Relaxed surfaces of W3C (R-3c)

Miller indices refer to the conventional cell with roughly a = 5.1 Å, c = 14.1 Å. A slab's termination, or an adsorbate's site, needn't be the most stable one. Unless it was free, the lattice is the bulk crystal's, which may come from another functional.

A (10-14) slab (8 C and 24 W atoms), relaxed in r2SCAN:
32
Lattice="5.1242 0 0 0 7.5664 0 0 0 24.8224" pbc="T T F"
W 0.714 1.871 7.792
W 4.41 5.655 7.792
C 2.545 1.043 8.079
C 2.579 4.826 8.079
W 3.399 2.922 8.398
W 1.725 6.705 8.398
W 4.235 0.309 9.115
W 0.89 4.092 9.115
W 1.689 1.435 10.222
W 3.436 5.219 10.222
C 5.075 0.632 11.044
W 4.219 2.554 10.965
C 0.049 4.416 11.044
W 0.906 6.338 10.965
W 1.789 3.658 11.878
W 3.335 7.441 11.878
W 0.773 1.064 12.944
W 4.352 4.847 12.944
C 2.513 0.306 13.779
C 2.611 4.089 13.779
W 3.468 2.167 13.858
W 1.656 5.95 13.858
W 0.873 3.286 14.601
W 4.251 7.07 14.601
W 1.672 0.63 15.707
W 3.452 4.413 15.707
W 4.287 1.8 16.424
W 0.837 5.583 16.424
C 0.017 3.679 16.744
C 5.107 7.462 16.744
W 1.848 2.85 17.03
W 3.277 6.634 17.03

A (01-12) slab (6 C and 18 W atoms), relaxed in r2SCAN with the first 8 atoms held:
24
Lattice="5.1242 0 0 0 5.5671 0 0 0 24.8048" pbc="T T F"
W 0.827 2.235 11.129
W 1.736 5.019 11.129
C 0 0.425 11.796
C 2.562 3.209 11.796
W 3.389 1.399 12.463
W 4.298 4.182 12.463
W 0.909 0.638 13.676
W 1.653 3.421 13.676
W 4.268 1.757 7.681
W 3.418 4.54 7.681
C 2.447 2.712 7.826
C 0.115 5.496 7.826
W 1.707 0.942 8.675
W 0.855 3.726 8.675
W 4.231 0.167 9.924
W 3.455 2.951 9.924
W 4.306 2.688 14.825
W 3.381 5.471 14.825
C 5.094 0.904 15.612
C 2.593 3.687 15.612
W 1.612 1.981 16.224
W 0.951 4.764 16.224
W 3.745 0.826 17.188
W 3.941 3.609 17.188

A (0001) slab (12 C and 36 W atoms), relaxed in r2SCAN:
48
Lattice="5.1242 0 0 0 8.8755 0 0 0 28.8877" pbc="T T F"
C 5.064 0.043 7.587
W 0.734 1.55 8.625
W 0.914 4.377 8.636
W 0.887 7.45 8.555
W 3.474 3.141 8.687
W 3.265 5.841 8.651
W 3.396 8.665 8.676
C 2.575 1.483 9.622
C 5.107 5.911 9.668
W 1.655 0 10.882
W 4.294 1.445 10.877
W 1.716 3.002 10.887
W 4.219 4.429 10.894
W 1.742 5.89 10.876
W 4.294 7.446 10.866
C 5.117 2.954 12.084
C 2.568 7.401 12.08
W 3.382 0.033 13.279
W 0.903 1.487 13.28
W 3.399 2.898 13.293
W 0.818 4.47 13.294
W 3.465 5.931 13.286
W 0.852 7.353 13.29
C 0 0 14.444
C 2.562 4.438 14.444
W 4.273 1.523 15.598
W 1.659 2.944 15.602
W 4.307 4.405 15.594
W 1.725 5.977 15.595
W 4.221 7.388 15.608
W 1.742 8.843 15.608
C 2.556 1.474 16.807
C 0.007 5.921 16.803
W 3.469 0 18.006
W 0.83 1.429 18.022
W 3.382 2.985 18.011
W 0.905 4.446 17.994
W 3.409 5.873 18.001
W 0.831 7.43 18.01
C 0.017 2.964 19.22
C 2.549 7.392 19.266
W 1.728 0.211 20.212
W 1.859 3.034 20.236
W 1.65 5.735 20.2
W 4.237 1.425 20.333
W 4.21 4.499 20.252
W 4.39 7.325 20.262
C 0.06 8.833 21.301

A (11-23) slab (20 C and 60 W atoms), relaxed in r2SCAN:
80
Lattice="8.8755 0 0 -2.9585 10.7339 0 0 0 25.9966" pbc="T T F"
C 5.882 4.548 7.491
C -0.038 2.464 8.238
C -1.559 7.887 8.245
W 5.864 6.32 8.376
W 7.402 0.885 8.513
W 1.343 0.955 8.464
W 4.697 1.079 8.525
W -0.197 6.316 8.513
W 3.166 6.595 8.538
W 4.388 3.83 8.611
W 7.381 3.885 8.651
W 2.911 9.272 8.698
W 1.504 3.823 8.801
W 0.048 9.187 8.805
W 5.939 9.349 8.808
C 3.017 0.408 9.54
C 1.502 5.779 9.534
W 5.923 2.244 10.524
W 4.452 7.618 10.53
W 1.391 7.658 10.541
W 0.019 2.246 10.567
W 2.876 2.289 10.57
W -1.478 7.618 10.553
C 4.419 3.716 10.703
C 2.949 9.092 10.724
W -0.055 5.109 10.904
W 5.969 5.126 10.867
W -1.525 10.496 10.901
W 4.49 10.495 10.933
W 2.937 5.174 10.986
W 1.475 10.555 11.011
C 7.402 1.616 11.895
C 5.916 6.957 11.882
W 1.453 3.397 12.784
W 4.455 3.477 12.813
W 7.349 3.478 12.842
W -0.033 8.751 12.77
W 2.973 8.816 12.811
W 5.89 8.827 12.838
C 0 4.893 12.998
C -1.479 10.259 12.998
W 0.033 1.034 13.226
W 2.986 0.958 13.158
W 5.902 0.969 13.185
W 1.527 6.307 13.155
W 4.421 6.308 13.183
W -1.453 6.388 13.212
C 2.959 2.828 14.114
C 1.474 8.169 14.102
W 5.938 4.611 15.011
W 4.442 9.964 14.986
W 0.055 4.676 15.093
W 2.906 4.659 15.129
W -1.433 10.023 15.096
W 1.427 10.023 15.063
C 5.927 0.693 15.272
C 4.456 6.069 15.293
W 1.478 2.168 15.443
W -0.019 7.539 15.43
W 6 7.496 15.426
W 7.484 2.127 15.456
W 4.424 2.167 15.467
W 2.952 7.541 15.473
C 7.373 4.006 16.463
C 5.858 9.377 16.456
W 2.937 0.436 17.188
W -0.048 0.598 17.191
W -1.504 5.962 17.196
W 5.964 0.513 17.298
W 1.494 5.9 17.346
W 4.487 5.955 17.385
W 5.709 3.19 17.459
W 0.197 3.469 17.484
W 4.179 8.706 17.472
W -1.343 8.83 17.532
W 1.473 8.9 17.484
W 3.011 3.466 17.621
C 1.559 1.898 17.751
C 0.038 7.321 17.759
C 2.993 5.237 18.506
